Relaxed point defects in MgCdZn2Se4 (I-4)

Each is one defect in a periodic cell, named by the atoms that it adds and removes. Nearby atoms may have rearranged, and its site needn't be the most stable one. Unless it was free, the lattice is the bulk crystal's, which may come from another functional.

Cd in place of one Se atom (Cd7Mg6Se23Zn12, charge -1, atomic moments summing to 0.5 μB), relaxed in r2SCAN:
48
Lattice="2.9375 -8.8126 -5.7987 2.9375 8.8126 -5.7987 8.8126 -2.9375 5.7987" pbc="T T T"
Cd 5.834 -2.99 -8.744
Zn 8.801 -0.039 -8.722
Cd 5.847 2.943 -8.614
Se 7.343 -1.407 -7.288
Se 4.289 1.277 -7.271
Se 4.327 -4.54 -7.211
Zn 5.693 -0.2 -5.873
Mg 8.732 -2.901 -5.753
Zn 11.751 -0.094 -5.85
Mg 3.016 2.899 -5.768
Zn 5.941 5.828 -5.765
Mg 2.962 8.773 -5.794
Zn 5.779 -5.876 -5.721
Mg 9.032 2.793 -5.636
Se 7.161 -4.379 -4.359
Se 13.088 -4.363 -4.374
Se 4.403 -1.715 -4.352
Se 10.392 -1.532 -4.415
Se 4.468 -7.393 -4.322
Se 4.569 4.363 -4.347
Cd 6.845 1.297 -4.243
Cd 9.43 0.841 -3.567
Cd 8.821 -5.889 -2.977
Zn 11.678 -2.956 -2.949
Cd 3.001 0.014 -2.943
Cd 8.808 5.857 -2.89
Zn 5.884 -2.962 -2.774
Zn 5.804 3.017 -2.681
Se 7.384 -1.42 -1.641
Se 7.368 -7.525 -1.505
Se 10.376 -10.192 -1.438
Se 10.263 -4.289 -1.443
Se 1.543 -1.578 -1.386
Se 4.525 -4.431 -1.266
Se 4.343 1.606 -1.298
Se 10.471 1.679 -1.273
Se 7.317 4.349 -1.307
Zn 8.763 -2.775 -0.146
Mg 5.926 -0.035 -0.085
Mg 11.61 -5.948 -0.02
Zn 8.834 2.937 0.019
Se 7.572 -4.313 1.403
Se 4.327 -1.431 1.398
Se 10.187 -1.436 1.39
Se 7.491 1.401 1.385
Se 10.075 -7.358 1.461
Zn 8.85 -5.773 2.946
Zn 8.845 -0.024 2.867

Zn in place of one Se atom (Cd6Mg6Se23Zn13, charge +2), relaxed in r2SCAN:
48
Lattice="2.9375 -8.8126 -5.7987 2.9375 8.8126 -5.7987 8.8126 -2.9375 5.7987" pbc="T T T"
Cd 5.877 -2.969 -8.758
Se 7.433 -1.378 -7.264
Se 4.371 1.369 -7.252
Se 4.4 -4.518 -7.222
Zn 5.611 -0.345 -6.151
Zn 5.857 -5.872 -5.795
Mg 8.808 -2.946 -5.751
Mg 2.93 2.922 -5.785
Se 4.536 -7.393 -4.415
Se 7.228 -4.406 -4.382
Se 13.102 -4.365 -4.388
Se 4.534 -1.501 -4.359
Se 10.427 -1.488 -4.413
Se 4.597 4.337 -4.432
Zn 6.897 1.316 -4.217
Zn 5.881 -8.788 -2.956
Cd 2.97 -5.88 -2.96
Cd 8.836 -5.888 -2.884
Zn 5.906 -2.979 -2.93
Zn 11.736 -2.957 -2.927
Cd 2.883 0.02 -2.921
Cd 9.024 -0.176 -2.69
Zn 5.65 3.242 -2.601
Se 10.343 -10.139 -1.412
Se 7.305 -7.506 -1.419
Se 4.431 -4.281 -1.433
Se 10.321 -4.263 -1.415
Se 1.455 -1.603 -1.422
Se 7.275 -1.599 -1.421
Se 4.44 1.569 -1.422
Se 10.348 1.636 -1.409
Se 7.368 4.322 -1.382
Mg 6.122 -5.669 -0.199
Zn 8.862 -8.795 -0.013
Mg 11.743 -5.884 -0.018
Zn 2.982 -2.889 -0.014
Zn 8.833 -2.925 0.005
Mg 5.898 0.02 0.026
Zn 8.816 2.912 0.053
Se 10.169 -7.304 1.411
Se 4.295 -1.417 1.408
Se 10.142 -1.409 1.41
Se 7.479 1.43 1.436
Se 7.499 -4.402 1.461
Zn 8.864 -5.873 2.881
Cd 5.893 -2.867 2.898
Zn 8.828 0.016 2.918
Mg 8.816 -2.949 5.773

Zn in place of one Se atom (Cd6Mg6Se23Zn13, charge +4), relaxed in r2SCAN:
48
Lattice="2.9375 -8.8126 -5.7987 2.9375 8.8126 -5.7987 8.8126 -2.9375 5.7987" pbc="T T T"
Cd 5.736 -2.879 -8.578
Se 4.403 -4.603 -7.188
Se 7.429 -1.386 -7.214
Se 4.415 1.444 -7.121
Zn 5.587 -0.413 -6.115
Zn 5.702 3.179 -6.13
Zn 5.895 -5.929 -5.779
Mg 8.807 -2.975 -5.726
Se 4.585 -7.482 -4.432
Se 7.262 -4.477 -4.352
Se 13.122 -4.384 -4.398
Se 4.481 -1.53 -4.357
Se 10.386 -1.479 -4.384
Se 4.614 4.359 -4.339
Cd 2.953 -5.946 -3.251
Zn 11.541 -3.143 -3.11
Zn 6.07 -2.834 -3.125
Zn 5.882 -8.8 -2.887
Cd 8.893 -5.967 -2.856
Cd 2.883 -0.003 -2.878
Zn 11.794 2.888 -2.88
Cd 9.108 -0.348 -2.47
Zn 5.623 3.237 -2.444
Se 10.315 -10.157 -1.362
Se 7.306 -7.521 -1.391
Se 4.39 -4.294 -1.416
Se 10.347 -4.284 -1.381
Se 1.441 -1.634 -1.412
Se 4.443 1.515 -1.395
Se 10.34 1.614 -1.373
Se 7.233 -1.696 -1.347
Se 7.381 4.315 -1.342
Mg 6.35 -5.504 -0.344
Zn 8.837 -8.821 0.002
Mg 11.754 -5.949 -0.018
Zn 3.007 -2.696 0.047
Zn 8.834 -2.986 0.063
Mg 5.911 0.012 0.062
Zn 8.808 2.889 0.061
Mg 11.581 0.018 0.178
Se 10.122 -7.302 1.394
Se 7.517 1.398 1.447
Se 7.52 -4.425 1.535
Se 10.092 -1.477 1.485
Se 4.339 -1.392 1.497
Cd 5.904 -2.898 2.941
Zn 8.782 -0.031 2.962
Mg 8.818 -2.963 5.752

Zn in place of one Se atom (Cd6Mg6Se23Zn13, charge -2), relaxed in r2SCAN:
48
Lattice="2.9375 -8.8126 -5.7987 2.9375 8.8126 -5.7987 8.8126 -2.9375 5.7987" pbc="T T T"
Cd 5.864 -3.084 -8.807
Zn 8.825 -0.088 -8.758
Cd 5.798 2.955 -8.612
Se 7.367 -1.473 -7.371
Se 4.269 1.288 -7.282
Se 4.309 -4.523 -7.196
Zn 6.021 0.056 -5.971
Zn 11.733 -0.083 -5.828
Mg 3.02 2.903 -5.754
Zn 5.881 5.791 -5.768
Mg 2.957 8.766 -5.804
Zn 5.732 -5.866 -5.677
Mg 8.727 -2.868 -5.729
Mg 8.871 2.648 -5.696
Se 13.105 -4.361 -4.35
Se 4.531 -1.569 -4.393
Se 10.356 -1.473 -4.372
Se 4.434 -7.407 -4.296
Se 7.152 -4.362 -4.337
Zn 6.806 1.378 -4.262
Se 4.637 4.267 -4.324
Cd 9.214 0.9 -3.503
Cd 8.828 -5.878 -2.968
Zn 11.665 -2.928 -2.958
Cd 3.053 0.025 -2.923
Cd 8.784 5.809 -2.909
Zn 5.86 -2.91 -2.785
Zn 6.032 2.766 -2.607
Se 7.402 -1.434 -1.606
Se 7.374 -7.549 -1.541
Se 10.341 -10.214 -1.438
Se 10.271 -4.281 -1.432
Se 1.523 -1.584 -1.42
Se 4.501 -4.414 -1.31
Se 10.465 1.684 -1.269
Se 4.293 1.627 -1.222
Se 7.315 4.378 -1.245
Zn 8.736 -2.818 -0.103
Mg 5.922 -0.011 -0.105
Mg 11.696 -5.853 0.025
Zn 8.844 2.966 0.033
Se 10.109 -7.323 1.413
Se 7.489 -4.403 1.353
Se 4.337 -1.462 1.351
Se 10.174 -1.449 1.416
Se 7.496 1.405 1.393
Zn 8.827 -5.8 2.908
Zn 8.825 -0.031 2.894

Zn in place of one Se atom (Cd6Mg6Se23Zn13, charge -4), relaxed in r2SCAN:
48
Lattice="2.9375 -8.8126 -5.7987 2.9375 8.8126 -5.7987 8.8126 -2.9375 5.7987" pbc="T T T"
Cd 5.833 -2.987 -8.812
Zn 8.833 -0.052 -8.72
Cd 5.813 2.932 -8.47
Se 7.395 -1.455 -7.353
Se 4.308 -4.516 -7.21
Se 4.291 1.246 -7.201
Mg 8.813 -2.86 -5.775
Zn 11.698 -0.069 -5.774
Zn 5.856 5.839 -5.829
Zn 5.769 -5.843 -5.683
Mg 8.819 2.763 -5.645
Zn 6.478 -0.155 -5.39
Zn 6.428 2.167 -4.971
Se 7.17 -4.292 -4.38
Se 13.072 -4.319 -4.382
Se 4.442 -1.555 -4.444
Se 10.314 -1.429 -4.366
Se 4.508 4.397 -4.433
Se 4.438 -7.375 -4.292
Cd 8.259 0.755 -3.578
Cd 8.797 -5.849 -2.974
Zn 11.675 -2.803 -2.971
Zn 5.831 -2.793 -2.866
Cd 3.024 0.051 -2.938
Zn 11.704 2.898 -2.854
Cd 8.763 5.747 -2.917
Zn 6.292 2.408 -2.63
Se 7.36 -7.492 -1.492
Se 10.288 -4.266 -1.461
Se 1.454 -1.55 -1.455
Se 7.402 -1.493 -1.51
Se 10.263 1.554 -1.46
Se 10.309 -10.193 -1.448
Se 4.531 -4.228 -1.421
Se 7.309 4.312 -1.269
Se 4.304 1.602 -1.219
Zn 8.758 -2.874 -0.053
Mg 5.919 -0.03 -0.072
Mg 11.78 0.043 -0.085
Mg 11.647 -5.883 0.008
Mg 0.006 -0.01 -0.002
Zn 8.922 2.947 -0.029
Se 10.129 -7.355 1.439
Se 7.54 -4.429 1.398
Se 4.326 -1.455 1.378
Se 10.185 -1.394 1.39
Se 7.498 1.436 1.382
Zn 8.802 -0.02 2.877

Zn in place of one Se atom (Cd6Mg6Se23Zn13, charge +3, atomic moments summing to 0.5 μB), relaxed in r2SCAN:
48
Lattice="2.9375 -8.8126 -5.7987 2.9375 8.8126 -5.7987 8.8126 -2.9375 5.7987" pbc="T T T"
Cd 5.806 -2.915 -8.638
Se 4.4 -4.567 -7.205
Se 7.429 -1.365 -7.234
Se 4.374 1.427 -7.204
Zn 5.667 -0.287 -6.061
Zn 5.876 -5.904 -5.779
Mg 2.963 -2.951 -5.819
Zn 6.101 2.689 -5.75
Mg 8.803 -2.944 -5.723
Se 4.543 -7.426 -4.415
Se 7.235 -4.432 -4.362
Se 13.122 -4.382 -4.389
Se 4.528 -1.496 -4.352
Se 10.43 -1.48 -4.392
Se 4.626 4.308 -4.415
Cd 2.931 -5.875 -3.135
Zn 11.67 -3.041 -2.997
Zn 5.956 -2.931 -2.996
Zn 5.879 -8.788 -2.928
Cd 8.854 -5.9 -2.858
Cd 2.883 0.007 -2.907
Zn 11.775 2.916 -2.893
Cd 9.082 -0.326 -2.528
Zn 5.631 3.236 -2.497
Se 10.324 -10.15 -1.396
Se 7.31 -7.51 -1.418
Se 4.373 -4.32 -1.424
Se 10.34 -4.263 -1.393
Se 7.234 -1.667 -1.358
Se 1.431 -1.612 -1.424
Se 4.429 1.54 -1.398
Se 10.312 1.63 -1.391
Se 7.363 4.33 -1.353
Mg 6.112 -5.725 -0.161
Zn 8.854 -8.796 -0.021
Zn 8.809 -2.984 0.046
Zn 2.978 -2.799 -0.011
Mg 5.892 0.016 0.055
Mg 11.633 0.008 0.079
Zn 8.79 2.909 0.07
Se 10.133 -7.264 1.376
Se 10.104 -1.451 1.441
Se 4.292 -1.415 1.44
Se 7.474 -4.442 1.488
Se 7.481 1.422 1.453
Cd 5.888 -2.883 2.911
Zn 8.8 -0.006 2.934
Mg 8.812 -2.947 5.763

Zn in place of one Se atom (Cd6Mg6Se23Zn13, charge -3, atomic moments summing to 0.5 μB), loosely relaxed in r2SCAN:
48
Lattice="2.9375 -8.8126 -5.7987 2.9375 8.8126 -5.7987 8.8126 -2.9375 5.7987" pbc="T T T"
Cd 5.849 -3.039 -8.825
Zn 8.816 -0.04 -8.73
Cd 5.796 2.916 -8.558
Se 7.409 -1.485 -7.372
Se 4.318 -4.53 -7.216
Se 4.323 1.266 -7.19
Zn 11.699 -0.049 -5.76
Mg 8.793 2.9 -5.785
Zn 5.815 5.818 -5.827
Zn 5.818 -5.856 -5.746
Mg 8.81 -2.825 -5.717
Zn 6.484 -0.147 -5.502
Zn 6.548 2.161 -4.914
Se 4.484 -1.512 -4.462
Se 4.507 4.31 -4.453
Se 7.182 -4.316 -4.38
Se 13.086 -4.324 -4.352
Se 4.471 -7.369 -4.337
Se 10.307 -1.367 -4.305
Cd 8.052 0.499 -3.376
Cd 8.801 -5.859 -2.949
Zn 5.829 -2.816 -2.905
Zn 11.689 -2.794 -2.944
Cd 3.027 0.045 -2.93
Zn 11.703 2.898 -2.855
Cd 8.775 5.798 -2.926
Zn 6.445 2.564 -2.578
Se 7.33 -7.489 -1.467
Se 10.298 -4.266 -1.456
Se 4.464 -4.212 -1.486
Se 1.44 -1.552 -1.458
Se 10.212 1.551 -1.505
Se 10.294 -10.181 -1.427
Se 7.347 -1.566 -1.441
Se 4.388 1.629 -1.3
Se 7.36 4.392 -1.208
Mg 11.718 0.028 -0.125
Mg 11.689 -5.868 0
Zn 8.786 -2.906 -0.027
Mg 5.892 -0.028 -0.046
Zn 8.931 2.946 -0.001
Mg 11.748 5.864 -0.001
Se 10.132 -7.321 1.418
Se 7.509 -4.448 1.403
Se 4.287 -1.465 1.375
Se 10.167 -1.411 1.402
Se 7.489 1.432 1.393
Zn 8.788 -0.029 2.892
